Relaxed structures: Si0.25Ge0.75/Si0.90625Ge0.09375 on Si0.75Ge0.25(001)

Each layer is strained to the substrate's lattice, and an alloy is one quasirandom cell.

A superlattice of the two layers (Ge41Si55), relaxed in r2SCAN:
96
Lattice="7.7584 0 0 0 7.7584 0 0 0 33.2632" pbc="T T T"
Ge 7.75 0.003 0.7
Ge 3.886 3.883 0.684
Ge 7.751 3.877 0.686
Ge 3.888 7.755 0.687
Ge 1.944 0.009 2.131
Ge 1.937 3.872 2.12
Ge 5.821 3.901 2.145
Ge 5.815 7.738 2.165
Ge 1.934 5.815 3.548
Ge 1.962 1.946 3.585
Ge 5.797 1.951 3.586
Si 5.824 5.809 3.559
Ge 7.757 1.944 5.022
Si 3.881 1.971 4.991
Ge 3.901 5.786 4.955
Ge 7.735 5.814 4.982
Ge 3.888 0.017 6.348
Si 0.016 3.894 6.402
Si 3.862 3.864 6.373
Si 7.749 7.744 6.381
Si 1.946 3.886 7.74
Ge 5.811 3.907 7.768
Ge 5.837 7.728 7.791
Ge 1.921 7.752 7.761
Ge 5.822 1.944 9.187
Ge 1.936 1.972 9.163
Ge 1.967 5.787 9.182
Si 5.794 5.812 9.205
Ge 0.001 1.949 10.618
Ge 3.879 1.944 10.611
Si 3.901 5.813 10.582
Ge 7.737 5.81 10.59
Ge 3.889 3.916 12.019
Ge 3.884 7.721 12.008
Ge 7.757 7.753 12.041
Ge 7.751 3.885 12.055
Ge 1.95 3.885 13.465
Ge 5.811 3.907 13.496
Ge 5.809 7.731 13.486
Ge 1.951 7.753 13.463
Ge 1.975 1.94 14.908
Ge 5.785 1.938 14.914
Ge 1.942 5.82 14.904
Si 5.816 5.821 14.902
Ge 0 1.939 16.33
Si 3.88 1.94 16.339
Ge 3.908 5.816 16.32
Ge 7.729 5.82 16.321
Si 3.886 0.021 17.696
Si 3.884 3.857 17.699
Si 7.753 3.88 17.717
Si 7.751 7.757 17.716
Si 1.946 0 19.033
Si 1.944 3.878 19.044
Si 5.812 0.005 19.057
Si 5.814 3.874 19.058
Si 1.94 1.933 20.387
Si 5.818 1.939 20.407
Si 1.944 5.824 20.38
Si 5.814 5.819 20.399
Si 0.006 1.935 21.738
Si 3.873 1.935 21.746
Si 0.01 5.822 21.731
Si 3.869 5.822 21.739
Si 0.03 3.879 23.067
Si 3.849 3.882 23.077
Si 0.006 7.757 23.088
Si 3.873 7.754 23.098
Si 1.935 3.876 24.45
Ge 5.823 3.901 24.426
Si 5.823 7.738 24.429
Si 1.935 0.003 24.45
Si 1.938 1.939 25.809
Ge 5.819 1.913 25.832
Si 1.915 5.819 25.787
Si 5.843 5.843 25.808
Si 0.03 1.936 27.188
Si 3.848 1.936 27.19
Si 0.006 5.824 27.165
Ge 3.874 5.823 27.167
Si 3.868 0.021 28.549
Si 0.005 3.883 28.519
Si 3.874 3.86 28.542
Si 0.01 7.756 28.527
Si 1.935 0.001 29.891
Si 5.823 0.005 29.868
Si 1.934 3.879 29.883
Si 5.823 3.875 29.869
Si 1.934 1.941 31.236
Si 5.824 1.939 31.218
Si 1.936 5.818 31.229
Si 5.822 5.82 31.21
Si 3.888 1.94 32.561
Si 7.749 1.937 32.568
Si 3.884 5.819 32.555
Si 7.754 5.822 32.566
